Relaxed surfaces of InNbS2 (P-6m2)

Miller indices refer to the conventional cell with roughly a = 3.3 Å, c = 8.7 Å. A slab's termination, or an adsorbate's site, needn't be the most stable one. Unless it was free, the lattice is the bulk crystal's, which may come from another functional.

A (0001) slab (4 In, 4 Nb and 8 S atoms), relaxed in r2SCAN:
16
Lattice="3.3236 0 0 0 5.7566 0 0 0 32.2106" pbc="T T F"
In 0 1.589 8.136
S 0 5.507 10.144
S 1.662 2.673 10.158
Nb 0 1.675 11.737
Nb 1.662 4.588 11.733
S 1.662 2.65 13.28
S 0 5.529 13.296
In 1.662 2.684 16.09
In 0 5.562 16.12
S 1.662 2.651 18.914
S 0 5.528 18.93
Nb 0 1.71 20.478
Nb 1.662 4.553 20.473
S 1.662 2.629 22.067
S 0 5.551 22.052
In 1.662 4.467 24.075

A (10-12) slab (14 In, 14 Nb and 28 S atoms), relaxed in r2SCAN with the first 26 atoms held:
56
Lattice="6.6471 0 0 0 10.4448 0 0 0 31.5918" pbc="T T F"
In 0 7.272 12.193
In 3.324 7.272 12.193
Nb 0 1.521 12.994
Nb 3.324 1.521 12.994
S 1.662 3.35 13.052
S 4.985 3.35 13.052
S 0 9.608 13.736
S 3.324 9.608 13.736
In 1.662 5.686 14.595
In 4.985 5.686 14.595
Nb 1.662 10.379 15.396
Nb 4.985 10.379 15.396
S 0 1.764 15.454
S 3.324 1.764 15.454
S 1.662 8.022 16.138
S 4.985 8.022 16.138
In 0 4.099 16.997
In 3.324 4.099 16.997
Nb 0 8.793 17.797
Nb 3.324 8.793 17.797
S 1.662 0.177 17.856
S 4.985 0.177 17.856
S 0 6.435 18.54
S 3.324 6.435 18.54
In 1.662 2.513 19.398
In 4.985 2.513 19.398
S 1.663 4.784 6.603
In 6.526 10.157 7.566
S 4.996 6.211 7.712
Nb 0.009 4.603 8.283
Nb 3.318 4.602 8.288
S 3.357 2.3 8.838
S 6.622 2.281 8.855
In 4.894 8.81 9.908
In 1.662 8.872 9.927
Nb 1.671 3.09 10.544
Nb 4.978 3.098 10.558
S 0.034 4.949 10.62
S 3.294 4.963 10.626
S 1.665 0.732 11.332
S 4.981 0.737 11.335
Nb 1.662 7.215 20.197
Nb 4.988 7.22 20.241
S 3.345 9.059 20.263
S 6.641 9.066 20.271
S 1.67 4.897 20.972
S 4.966 4.87 21.025
In 1.744 10.21 22.084
In 0.005 2.396 22.19
Nb 6.625 5.626 22.683
Nb 3.339 5.66 22.681
S 1.653 7.461 22.749
S 4.997 7.507 22.722
In 3.803 2.402 24.025
S 1.713 4.257 24.002
S 4.969 4.803 24.35

A (20-23) slab (16 In, 16 Nb and 32 S atoms), relaxed in r2SCAN with the first 24 atoms held:
64
Lattice="6.6471 0 0 1.6618 19.4522 0 0 0 25.0967" pbc="T T F"
S 1.662 1.231 11.212
S 4.985 1.231 11.212
In 3.324 7.81 11.259
In 6.647 7.81 11.259
S 1.662 14.388 11.306
S 4.985 14.388 11.306
Nb 3.324 12.566 11.474
Nb 6.647 12.566 11.474
S 3.324 10.318 12.501
S 6.647 10.318 12.501
In 1.662 16.897 12.548
In 4.985 16.897 12.548
S 1.662 4.024 12.595
S 4.985 4.024 12.595
Nb 3.324 2.201 12.763
Nb 6.647 2.201 12.763
In 1.662 6.532 13.838
In 4.985 6.532 13.838
S 1.662 19.405 13.791
S 4.985 19.405 13.791
S 3.324 13.111 13.885
S 6.647 13.111 13.885
Nb 1.662 11.288 14.053
Nb 4.985 11.288 14.053
S 4.991 4.64 6.002
S 1.661 6.212 6.962
S 3.328 13.702 7.329
In 8.245 19.201 7.535
Nb 3.342 4.648 7.7
Nb 6.638 4.656 7.698
S 6.65 15.317 8.283
S 3.293 2.441 8.543
In 1.665 8.717 8.495
S 6.677 2.432 8.564
In 4.993 8.957 8.757
Nb 1.669 13.767 9.018
Nb 4.985 13.773 9.015
S 5.008 11.538 9.87
S 1.637 11.552 9.87
S 3.357 5.318 9.966
S 6.614 5.305 9.967
Nb 1.672 3.468 10.142
Nb 4.977 3.456 10.132
In 6.634 18.129 10.101
In 3.302 18.215 10.138
In 3.247 15.625 14.984
In 6.693 15.631 14.978
S 1.663 9.07 15.144
S 3.323 2.747 15.208
S 6.648 2.75 15.207
S 4.986 9.077 15.16
Nb 1.66 0.896 15.403
Nb 4.987 0.897 15.402
S 1.663 11.917 16.504
S 4.987 11.922 16.5
Nb 3.306 10.075 16.715
Nb 6.668 10.075 16.716
S 3.324 0.039 16.947
S 6.647 0.05 16.95
In 1.658 6.729 17.039
In 4.983 6.792 17.057
In 4.981 14.657 17.497
S 1.663 9.167 18.327
S 4.986 9.213 18.339

A (11-21) slab (14 In, 14 Nb and 28 S atoms), relaxed in r2SCAN with the first 18 atoms held:
56
Lattice="9.3275 0 0 -3.5527 10.9513 0 0 0 26.2066" pbc="T T F"
In 7.551 2.45 11.471
In 5.775 7.925 11.471
S 0.839 3.298 11.995
S -0.937 8.774 11.995
Nb 2.887 1.945 12.287
Nb 1.111 7.421 12.287
S 3.751 4.243 12.579
S 1.975 9.719 12.579
In 6.367 5.091 13.103
In 4.591 10.567 13.103
S 1.431 0.464 13.628
S -0.345 5.94 13.628
Nb 1.703 4.587 13.919
Nb -0.073 10.063 13.919
S 4.343 1.409 14.211
S 2.567 6.885 14.211
In 6.959 2.258 14.736
In 5.183 7.733 14.736
S 1.913 8.073 6.654
S 4.081 1.366 6.855
Nb 1.048 10.095 7.532
In 6.035 8.01 8.392
In 8.287 2.684 8.523
S 1.458 3.459 8.637
S -0.605 8.957 8.775
Nb 3.466 2.089 9.021
Nb 1.555 7.797 9.035
S 4.301 4.389 9.18
S 2.573 9.998 9.318
In 5.196 10.779 9.947
In 6.734 5.184 9.95
S 2.015 0.677 10.334
S 0.263 6.12 10.286
Nb 2.313 4.714 10.626
Nb 0.49 10.25 10.621
S 3.129 7.069 10.813
S 4.926 1.61 10.886
S 0.276 3.111 15.327
S -1.508 8.554 15.387
Nb 2.329 1.736 15.598
Nb 0.556 7.135 15.569
S 3.211 4.047 15.827
S 1.355 9.457 15.925
In 3.929 10.358 16.03
S 0.755 0.301 16.88
In 6.492 4.264 16.941
S -0.775 5.738 17.142
In 4.448 6.227 17.103
Nb 1.222 4.313 17.193
Nb -0.681 10.077 17.167
S 3.973 1.31 17.444
S 2.035 6.622 17.625
In 6.735 1.522 18.015
Nb 1.953 1.258 18.671
S 1.115 3.382 19.36
S -1.089 10.076 19.553

A (20-21) slab (16 In, 16 Nb and 32 S atoms), relaxed in r2SCAN with the first 26 atoms held:
64
Lattice="6.6471 0 0 1.6618 17.6666 0 0 0 25.6315" pbc="T T F"
In 1.662 8.13 10.686
In 4.985 8.13 10.686
Nb 3.324 3.674 10.923
Nb 6.647 3.674 10.923
S 1.662 10.892 11.142
S 4.985 10.892 11.142
S 1.662 13.967 11.65
S 4.985 13.967 11.65
In 1.662 16.729 12.106
In 4.985 16.729 12.106
Nb 3.324 12.273 12.342
Nb 6.647 12.273 12.342
S 3.324 1.824 12.562
S 6.647 1.824 12.562
S 3.324 4.899 13.07
S 6.647 4.899 13.07
In 3.324 7.661 13.526
In 6.647 7.661 13.526
Nb 1.662 3.205 13.762
Nb 4.985 3.205 13.762
S 3.324 10.423 13.982
S 6.647 10.423 13.982
S 3.324 13.498 14.49
S 6.647 13.498 14.49
In 3.324 16.26 14.946
In 6.647 16.26 14.946
S 3.323 3.632 6.622
S 6.646 5.373 7.067
In 6.647 8.736 8.013
In 3.324 8.772 8.024
Nb 1.666 4.141 8.226
Nb 4.981 4.14 8.226
S 3.326 11.371 8.238
S 6.65 11.38 8.239
S 3.326 14.36 8.639
S 6.651 14.37 8.638
Nb 1.661 12.729 9.47
Nb 4.99 12.729 9.47
In 3.313 16.806 9.513
In 6.635 16.8 9.53
S 1.636 2.257 9.666
S 5.011 2.254 9.666
S 1.69 5.405 10.227
S 4.957 5.404 10.227
Nb 1.661 11.829 15.261
Nb 4.986 11.829 15.261
S 1.663 1.349 15.417
S 4.985 1.349 15.418
S 1.662 4.408 15.977
S 4.986 4.408 15.977
In 1.652 7.215 16.233
In 4.995 7.214 16.233
Nb 3.324 2.702 16.675
Nb 6.648 2.702 16.674
S 1.661 10.002 17.017
S 4.985 10.002 17.017
S 1.661 13.324 17.351
S 4.985 13.323 17.352
Nb 3.323 11.604 17.783
Nb 6.647 11.604 17.783
In 3.321 17.307 17.957
In 6.644 17.307 17.959
S 1.662 2.309 18.482
S 4.986 2.31 18.482

A (11-23) slab (16 In, 16 Nb and 32 S atoms), relaxed in r2SCAN with the first 22 atoms held:
64
Lattice="10.4448 0 0 -3.1727 11.0674 0 0 0 26.3197" pbc="T T F"
S 3.35 0.96 11.049
S 1.764 6.494 11.049
Nb 0.992 1.282 11.717
Nb -0.594 6.816 11.717
In 5.686 1.63 12.439
S 8.022 5.294 12.386
In 4.099 7.164 12.439
S 6.435 10.827 12.386
S 1.764 3.5 12.491
S 0.177 9.034 12.491
Nb -0.594 3.822 13.16
Nb -2.181 9.356 13.16
S 8.022 2.3 13.829
S 6.435 7.833 13.829
S 1.764 0.506 13.934
In 4.099 4.169 13.881
S 0.177 6.039 13.934
In 2.513 9.703 13.881
Nb 9.851 0.828 14.602
Nb 8.264 6.361 14.602
S 6.435 4.839 15.271
S 4.849 10.373 15.271
S 2.135 7.985 6.838
S 3.929 1.164 7.005
Nb 0.964 9.928 7.54
S -0.994 8.734 8.036
S 0.804 3.148 8.054
In 7.166 5.033 8.368
In 5.497 10.559 8.36
Nb 2.555 1.754 8.86
Nb 0.937 7.452 8.871
S -0.761 5.739 9.428
S 0.741 0.217 9.466
S 3.428 3.938 9.551
S 1.803 9.574 9.699
In 7.272 2.097 9.757
In 5.663 7.582 9.764
Nb 1.038 4.207 10.248
Nb -0.601 9.806 10.256
S 9.603 2.755 10.938
S 8.008 8.274 10.952
In 5.46 4.522 11.166
In 4.088 10.148 11.279
In 4.108 1.177 15.047
In 2.765 6.737 15.151
S 0.192 3.04 15.367
S -1.402 8.582 15.382
Nb 8.27 3.361 16.066
Nb 6.679 8.824 16.068
S 6.36 1.886 16.619
In 2.529 3.719 16.56
In 0.943 9.235 16.556
S 4.79 7.332 16.77
S 0.136 0.007 16.89
S -1.414 5.585 16.854
Nb 8.229 0.555 17.447
Nb 6.681 5.936 17.462
In 2.661 0.735 17.968
In 1.082 6.31 17.959
S 9.18 2.664 18.285
S 7.435 8.042 18.265
Nb 6.884 2.634 18.778
S 5.831 4.695 19.309
S 6.935 0.367 19.482
